Relaxed structures: I4/m Nb5Se4(110) on Fm-3m Cu(100)

2 cells of Nb5Se4(110) on 8 of Cu(100), with [001] along [001]; the film is strained by +3.6% and +1.9% in the plane and −1.9% along its normal. The learned potential PET-MAD placed the film on the substrate, for up to three pairs of terminations. DFT then relaxed up to 6 Å on each side of the interface, with the rest of the substrate held and the rest of the film rigid, and the same atoms of each slab alone.

The interface (56 Cu, 20 Nb and 16 Se atoms), relaxed in r2SCAN+rVV10:
92
Lattice="2.5239 2.5239 0 -10.0957 10.0957 0 0 0 38.4" pbc="T T F"
Cu 0 2.523 7.164
Cu 2.524 2.523 7.164
Cu -2.524 5.047 7.164
Cu 0 5.047 7.164
Cu -5.048 7.571 7.164
Cu -2.524 7.571 7.164
Cu -7.572 10.095 7.164
Cu -5.048 10.095 7.164
Cu 1.261 1.261 8.882
Cu -1.263 3.784 8.882
Cu 1.261 3.784 8.882
Cu -3.787 6.308 8.882
Cu -1.263 6.308 8.882
Cu -6.311 8.832 8.882
Cu -3.787 8.832 8.882
Cu -6.311 11.356 8.882
Cu 0.001 0.001 10.66
Cu -2.523 2.525 10.66
Cu 0.001 2.525 10.66
Cu -5.047 5.049 10.66
Cu -2.523 5.049 10.66
Cu -7.571 7.573 10.66
Cu -5.047 7.573 10.66
Cu -7.571 10.097 10.66
Cu -1.262 1.262 12.414
Cu 1.262 1.262 12.414
Cu -3.786 3.786 12.414
Cu -1.262 3.786 12.414
Cu -6.31 6.31 12.414
Cu -3.786 6.31 12.414
Cu -8.834 8.834 12.414
Cu -6.31 8.834 12.414
Cu -2.524 2.534 14.19
Cu 0.003 2.519 14.185
Cu -2.522 5.05 14.19
Cu -5.034 7.558 14.185
Cu -2.517 7.557 14.177
Cu -10.089 10.096 14.169
Cu -7.579 10.099 14.176
Cu -5.053 10.093 14.17
Cu 1.279 3.767 15.93
Cu -6.325 8.835 15.901
Cu -3.767 8.814 15.931
Cu -3.79 3.796 15.983
Cu -1.256 3.8 15.952
Cu -3.78 6.281 15.994
Cu -8.804 11.345 15.979
Cu -6.325 11.368 15.955
Cu -5.066 10.1 17.598
Cu -2.506 2.535 17.692
Cu -0.008 2.546 17.664
Cu -2.529 7.539 17.718
Cu -5.119 7.621 17.685
Cu -10.038 10.059 17.7
Cu -2.463 5.006 17.791
Cu -7.508 10.024 17.821
Se -0.302 1.225 19.825
Se -4.057 7.517 19.857
Nb -0.55 3.94 20.027
Nb -6.79 7.743 20.048
Se -6.94 10.364 20.536
Se -3.14 4.069 20.569
Nb 1.457 1.962 21.703
Nb -4.827 5.765 21.722
Nb -1.41 2.318 22.145
Nb -5.187 8.631 22.152
Nb -1.749 5.182 22.611
Nb -8.055 8.98 22.587
Se 0.317 0.596 23.677
Se -3.46 6.906 23.699
Nb 0.199 3.238 24.3
Nb -6.111 7.024 24.3
Se -2.514 3.435 24.465
Se -6.3 9.745 24.465
Se 0.965 2.465 26.678
Se -5.345 6.251 26.678
Nb -1.746 2.658 26.848
Nb -5.532 8.968 26.848
Se -1.859 5.294 27.441
Se -8.169 9.08 27.441
Nb 0.208 0.703 28.564
Nb -3.578 7.013 28.564
Nb -0.156 3.593 28.964
Nb -6.466 7.379 28.964
Nb -3.014 3.925 29.444
Nb -6.8 10.234 29.444
Se 1.631 1.804 30.608
Se -4.679 5.59 30.608
Nb -1.009 1.921 30.887
Nb -4.795 8.231 30.887
Se -1.152 4.585 31.323
Se -7.462 8.371 31.323

The strained slab of I4/m Nb5Se4(110) alone (20 Nb and 16 Se atoms), relaxed in r2SCAN+rVV10:
36
Lattice="2.5239 2.5239 0 -10.0957 10.0957 0 0 0 25.6" pbc="T T F"
Se -0.442 1.352 6.986
Se -4.227 7.662 6.985
Nb -0.588 4.022 7.479
Nb -6.897 7.808 7.478
Se -3.232 4.144 7.635
Se -7.018 10.453 7.636
Nb 1.434 2 8.863
Nb -4.876 5.787 8.863
Nb -1.37 2.281 9.421
Nb -5.156 8.591 9.421
Nb -1.715 5.151 9.713
Nb -8.025 8.937 9.714
Se 0.33 0.58 10.857
Se -3.456 6.89 10.856
Nb 0.206 3.227 11.53
Nb -6.104 7.013 11.53
Se -2.507 3.423 11.695
Se -6.293 9.733 11.695
Se 0.972 2.454 13.908
Se -5.338 6.239 13.908
Nb -1.739 2.646 14.079
Nb -5.525 8.956 14.079
Se -1.853 5.282 14.671
Se -8.162 9.068 14.671
Nb 0.214 0.691 15.794
Nb -3.571 7.001 15.794
Nb -0.149 3.582 16.194
Nb -6.459 7.368 16.194
Nb -3.007 3.913 16.674
Nb -6.793 10.223 16.674
Se 1.638 1.793 17.838
Se -4.672 5.579 17.838
Nb -1.003 1.909 18.117
Nb -4.789 8.219 18.117
Se -1.145 4.574 18.553
Se -7.455 8.359 18.553
